Relaxed surfaces of Sr2AlNbO6 (Fm-3m)

Miller indices refer to the conventional cell with roughly a = 7.8 Å. A slab's termination, or an adsorbate's site, needn't be the most stable one. Unless it was free, the lattice is the bulk crystal's, which may come from another functional.

A (311) slab (10 Al, 10 Nb, 60 O and 20 Sr atoms), relaxed in r2SCAN:
100
Lattice="9.5381 0 0 3.1794 10.5448 0 0 0 27.1406" pbc="T T F"
O 2.29 5.091 6.669
Nb 3.581 4.948 7.887
O 4.941 6.34 8.069
O 9.043 3.095 8.316
O 4.196 3.265 8.319
Sr 9.753 5.694 8.309
Sr 8.036 0.32 8.444
O 10.574 8.32 8.403
O 3.346 0.71 8.459
Al 4.779 1.496 9.015
Al 6.399 6.572 9.111
O 7.847 7.597 9.104
O 6.471 2.23 9.184
Sr 1.63 2.082 9.288
O 7.107 5.013 9.403
O 2.498 5.236 9.389
O 8.84 10.357 9.405
O 3.794 10.212 9.481
Sr 3.144 7.834 9.651
Nb 7.995 3.28 9.86
Nb 9.459 8.612 9.925
Sr 6.292 9.704 10.294
O 8.738 1.623 10.641
O 9.564 4.358 10.643
O 5.596 7.09 10.592
O 4.228 1.799 10.73
O 10.27 6.867 10.665
O 11.051 9.563 10.792
Sr 4.827 4.273 10.864
Al 3.184 10.529 11.191
Al 11.125 5.272 11.259
O 1.64 0.94 11.674
O 2.408 3.63 11.684
O 8.527 8.781 11.727
Sr 6.391 0.929 11.791
O 7.059 3.512 11.766
O 3.179 6.229 11.754
Sr 7.99 6.175 11.844
O 3.936 8.911 11.877
Nb 3.169 1.926 12.397
Nb 4.751 7.239 12.484
Sr 9.505 2.892 12.858
Sr 11.064 8.12 12.945
O 3.982 0.253 13.048
O 8.86 0.325 12.951
O 5.617 5.515 12.963
O 10.447 5.47 13.009
O 4.73 2.972 13.126
O 6.31 8.194 13.178
Al 6.359 3.834 13.57
Al 7.948 9.107 13.57
O 7.987 4.697 14.014
O 9.587 10.02 13.963
O 2.271 2.199 14.132
O 8.735 7.416 14.093
O 7.101 2.154 14.178
O 3.858 7.344 14.19
Sr 4.833 10.094 14.196
Sr 3.212 4.777 14.282
Nb 7.966 0.43 14.657
Nb 9.548 5.743 14.744
Sr 4.727 1.494 15.297
O 11.961 9.303 15.263
O 9.539 1.44 15.387
O 5.658 4.157 15.374
Sr 6.327 6.74 15.35
O 7.37 9.433 15.413
O 10.31 4.039 15.456
O 11.077 6.729 15.467
Al 1.592 2.397 15.882
Al 3.175 7.685 15.95
Sr 7.89 3.396 16.277
O 4.846 8.651 16.349
O 8.49 5.87 16.41
O 7.121 0.579 16.548
O 2.448 0.802 16.476
O 3.153 3.311 16.498
O 3.979 6.046 16.5
Sr 9.605 8.51 16.847
Nb 6.437 9.602 17.216
Nb 4.723 4.389 17.281
Sr 3.215 10.38 17.489
O 5.611 2.656 17.738
O 7.057 7.857 17.736
O 2.565 8.002 17.66
O 10.219 2.433 17.751
Sr 11.087 5.587 17.852
O 4.871 0.072 18.036
Al 6.319 1.097 18.029
O 6.247 5.439 17.957
Al 7.938 6.173 18.125
O 9.371 6.959 18.681
Sr 4.681 7.349 18.696
O 5.323 9.894 18.737
Sr 2.964 1.975 18.831
O 8.522 4.403 18.822
O 3.674 4.574 18.825
O 7.776 1.329 19.071
Nb 9.136 2.721 19.253
O 0.889 2.578 20.471

A (311) slab (5 Al, 5 Nb, 30 O and 10 Sr atoms), relaxed in r2SCAN with the first 20 atoms held:
50
Lattice="5.5068 0 0 -2.7534 9.1321 0 0 0 26.5641" pbc="T T F"
O 0 4.166 11.201
Sr 2.753 4.151 11.233
O -1.352 8.739 11.243
O 1.352 8.739 11.243
Al 2.753 0.83 11.82
O 1.401 2.053 12.396
O 4.105 2.053 12.396
Sr 0 6.642 12.407
O 2.753 6.627 12.438
Nb 0 3.321 12.994
O 2.753 0.015 13.549
Sr 0 0 13.581
O 1.401 4.588 13.591
O 4.105 4.588 13.591
Al 2.753 5.811 14.168
O -1.401 7.034 14.744
O 1.401 7.034 14.744
O 0 2.476 14.786
Sr 2.753 2.491 14.755
Nb 0 8.302 15.342
O 1.426 1.301 7.778
O 4.081 1.301 7.778
Sr 2.753 5.828 7.831
O 0 6.11 7.801
Nb 2.753 2.388 8.386
Sr 0 8.318 8.669
O 1.404 3.901 8.81
O 4.103 3.901 8.81
O 2.753 8.103 8.809
Al 0 5.056 9.309
Sr 0 1.648 9.807
O -1.347 6.175 10.138
O 1.347 6.175 10.138
O 2.753 1.746 10.181
Nb 2.753 7.481 10.574
Sr 0 4.898 15.727
O 2.753 5.006 15.919
O 1.388 0.435 15.976
O 4.119 0.435 15.976
Al 0 1.619 16.668
O 1.41 2.889 17.204
O 4.097 2.889 17.204
Sr 2.753 7.643 17.156
O 0 7.536 17.356
Nb 2.753 4.216 17.579
O 0 0.645 18.206
Sr 2.753 0.83 18.187
O -1.426 5.414 18.39
O 1.426 5.414 18.39
Al 0 6.334 18.646

A (100) slab (3 Al, 3 Nb, 18 O and 6 Sr atoms), relaxed in r2SCAN with the first 10 atoms held:
30
Lattice="5.5068 0 0 0 5.5068 0 0 0 25.1697" pbc="T T F"
Sr 2.753 0 11.629
Sr 0 2.753 11.629
O 2.753 2.753 11.594
O 0 0 11.664
Al 0 0 13.576
O 1.352 1.352 13.576
O 4.155 1.352 13.576
Nb 2.753 2.753 13.576
O 1.352 4.155 13.576
O 4.155 4.155 13.576
O 0 0 7.689
O 2.753 2.753 7.72
Sr 2.753 0 7.866
Sr 0 2.753 7.866
Al 2.753 2.753 9.598
Nb 0 0 9.668
O 1.4 1.4 9.674
O 4.107 1.4 9.674
O 1.4 4.107 9.674
O 4.107 4.107 9.674
O 0 0 15.518
Sr 2.753 0 15.627
Sr 0 2.753 15.627
O 2.753 2.753 15.553
Nb 0 0 17.404
Al 2.753 2.753 17.367
O 1.396 1.396 17.485
O 4.111 1.396 17.485
O 1.396 4.111 17.485
O 4.111 4.111 17.485

A (110) slab (8 Al, 8 Nb, 48 O and 16 Sr atoms), relaxed in r2SCAN:
80
Lattice="7.7879 0 0 0 11.0137 0 0 0 26.463" pbc="T T F"
O 0.016 4.164 7.725
O 7.755 9.67 7.725
O 7.774 1.274 7.775
O 7.785 6.781 7.775
Nb 0.141 2.739 8.799
Nb 7.63 8.246 8.799
O 2.197 2.683 8.898
O 5.574 8.19 8.898
Sr 6.043 0.078 9.04
O 5.613 2.723 8.955
Sr 6.063 5.402 9.017
Sr 1.728 5.585 9.04
O 2.158 8.229 8.955
Sr 1.708 10.909 9.017
Al 3.908 2.839 9.412
Al 3.864 8.346 9.412
O 3.854 4.467 10.094
O 3.917 9.973 10.094
O 0.027 4.117 10.447
O 7.744 9.624 10.447
O 0.021 1.346 10.534
O 7.75 6.853 10.534
O 3.876 1.608 10.658
O 3.896 7.115 10.658
Sr 1.825 2.688 11.829
Sr 5.986 2.699 11.783
O 5.856 5.425 11.83
Al 7.78 5.448 11.793
O 1.912 5.488 11.837
Nb 3.885 5.502 11.849
Sr 1.785 8.206 11.783
Sr 5.946 8.195 11.829
O 1.915 10.932 11.83
Nb 3.886 11.008 11.849
O 5.86 10.995 11.837
Al 7.779 10.955 11.793
O 0.019 4.033 13.108
O 3.859 3.981 13.089
O 3.912 9.487 13.089
O 7.752 9.539 13.108
O 0.002 1.226 13.323
O 3.871 1.281 13.3
O 7.769 6.733 13.323
O 3.9 6.788 13.3
O 1.962 2.684 14.601
Al 3.886 2.695 14.616
O 5.806 2.723 14.552
Nb 7.778 2.749 14.561
Sr 2.052 5.449 14.579
Sr 5.678 5.448 14.628
O 1.965 8.23 14.552
Al 3.885 8.202 14.616
O 5.809 8.19 14.601
Nb 7.781 8.256 14.561
Sr 2.093 10.955 14.628
Sr 5.719 10.956 14.579
O 7.777 4.364 15.749
O 7.782 9.871 15.749
O 3.869 4.1 15.877
O 3.902 9.607 15.877
O 3.929 1.364 15.962
O 3.842 6.871 15.962
O 7.74 1.716 16.319
O 0.031 7.223 16.319
Al 0.015 0.087 16.997
Al 7.757 5.594 16.997
Sr 2.169 2.648 17.39
Sr 5.623 2.837 17.373
Sr 5.602 8.155 17.39
Sr 2.148 8.343 17.373
O 1.679 5.426 17.508
O 6.052 5.485 17.458
O 6.092 10.933 17.508
O 1.719 10.992 17.458
Nb 3.732 5.494 17.611
Nb 4.039 11 17.611
O 3.89 4.03 18.637
O 3.881 9.537 18.637
O 3.918 1.412 18.683
O 3.853 6.919 18.683

A (210) slab (6 Al, 6 Nb, 36 O and 12 Sr atoms), relaxed in r2SCAN:
60
Lattice="7.7879 0 0 -3.8939 8.7071 0 0 0 25.8797" pbc="T T F"
O -0.199 1.892 7.733
Sr -1.854 6.266 7.949
O 5.589 3.721 8.253
O 2.105 3.349 8.514
O 4.07 7.718 8.567
Nb 0.129 3.397 8.676
O -0.214 7.993 8.691
Al 3.919 3.6 8.894
Sr 5.767 0.6 8.998
O -0.054 5.278 9.25
Sr 1.941 0.773 9.454
O 3.834 5.117 9.729
O 4.047 2.321 10.099
Al -0.015 6.999 10.245
Nb 3.807 7.025 10.3
O 1.869 7.06 10.333
O -0.047 2.749 10.396
O -1.935 6.868 10.442
O 0.005 0.125 11.078
Sr -1.934 4.421 11.263
Sr 1.944 4.439 11.318
O -0.048 8.593 11.365
O 1.928 1.832 11.946
Nb 3.926 1.687 12.05
O 0.06 5.951 11.984
Al 0.005 1.713 12.096
O 5.885 1.735 12.126
O 3.788 6.221 12.205
O 3.899 3.573 12.8
Sr -1.975 7.804 12.923
Sr 1.975 7.869 12.956
O -0.005 3.393 13.079
O 0.106 0.744 13.675
O -1.991 5.231 13.753
Nb -0.032 5.279 13.83
Al 3.888 5.253 13.783
O 3.834 1.014 13.896
O 1.966 5.134 13.934
O 0.048 7.08 14.514
Sr 1.95 2.526 14.561
Sr 5.828 2.545 14.617
O 3.889 6.841 14.801
O 5.828 0.098 15.438
O 3.941 4.217 15.483
O -1.869 8.613 15.547
Nb -3.807 8.647 15.58
Al 0.015 8.673 15.634
O -0.153 4.645 15.781
O 0.06 1.849 16.151
Sr 1.953 6.192 16.425
O 3.948 1.688 16.63
Sr -1.873 6.365 16.882
Al -0.025 3.366 16.986
Nb 3.765 3.569 17.204
O 0.214 7.68 17.189
O 3.717 7.955 17.313
O 1.789 3.617 17.365
O 6.093 3.245 17.627
Sr 5.748 0.7 17.931
O 4.093 5.073 18.147
